Relaxed structures from a DFT study of the gas-phase reaction Ru(C2H5)Cp(CO) + Si(NH2)4 → RuH(NHSi(NH2)3)(C2H5)Cp(CO); second reactant: a molecular model of an amino group, surface modeled: silicon nitride

They can include metastable forms and fragments. Learned potentials proposed many of the starting structures.

A free molecule (8 C, 18 H, 4 N, 1 O, 1 Ru and 1 Si atoms, singlet), relaxed in ωB97X-D3(BJ):
33
pbc="F F F"
Ru 0.299 0.471 -0.999
C 2.337 0.705 -0.425
H 2.788 1.528 -1.004
H 2.29 1.054 0.62
C 3.209 -0.541 -0.523
H 2.754 -1.385 0.02
H 4.213 -0.371 -0.097
H 3.345 -0.856 -1.571
C -0.139 2.379 -2.007
H 0.523 2.81 -2.756
C -0.127 2.676 -0.608
H 0.575 3.333 -0.096
C -1.167 1.929 -0.004
H -1.372 1.868 1.063
C -1.846 1.174 -1.009
H -2.671 0.483 -0.845
C -1.213 1.46 -2.257
H -1.501 1.067 -3.231
C 0.291 -1.274 -1.619
O 0.296 -2.355 -1.994
H 1.3 0.427 -2.198
N 0.298 -0.559 0.792
H 1.074 -0.318 1.39
Si -1.033 -1.238 1.594
N -2.256 -0.285 2.364
H -3.056 0.078 1.874
H -2.088 0.186 3.238
N -0.338 -2.074 2.937
H 0.495 -2.626 2.8
H -0.938 -2.481 3.637
N -1.984 -2.071 0.405
H -2.842 -2.491 0.735
H -1.518 -2.704 -0.227

The reactants' complex (8 C, 18 H, 4 N, 1 O, 1 Ru and 1 Si atoms, singlet), relaxed in ωB97X-D3(BJ):
33
pbc="F F F"
Ru -0.719 -0.122 -0.607
C 0.298 1.11 -1.992
H 0.724 1.994 -1.477
H -0.414 1.524 -2.726
C 1.425 0.391 -2.741
H 1.993 1.075 -3.399
H 2.158 -0.07 -2.054
H 1.041 -0.422 -3.378
C -0.414 -2.16 -1.478
H 0.532 -2.549 -1.852
C -0.945 -2.333 -0.151
H -0.442 -2.834 0.678
C -2.229 -1.747 -0.093
H -2.898 -1.737 0.767
C -2.499 -1.162 -1.383
H -3.414 -0.649 -1.675
C -1.393 -1.446 -2.235
H -1.309 -1.151 -3.281
C -1.568 1.398 -0.044
O -2.162 2.348 0.26
N -0.277 -0.462 2.828
H -1.081 -0.654 2.248
H -0.514 -0.441 3.809
Si 0.866 0.658 2.223
N 1.102 0.134 0.543
H 1.684 0.793 0.034
H 1.564 -0.768 0.496
N 0.623 2.344 2.083
H -0.069 2.728 1.459
H 0.697 2.902 2.921
N 2.212 0.51 3.265
H 2.45 -0.363 3.706
H 2.978 1.163 3.249
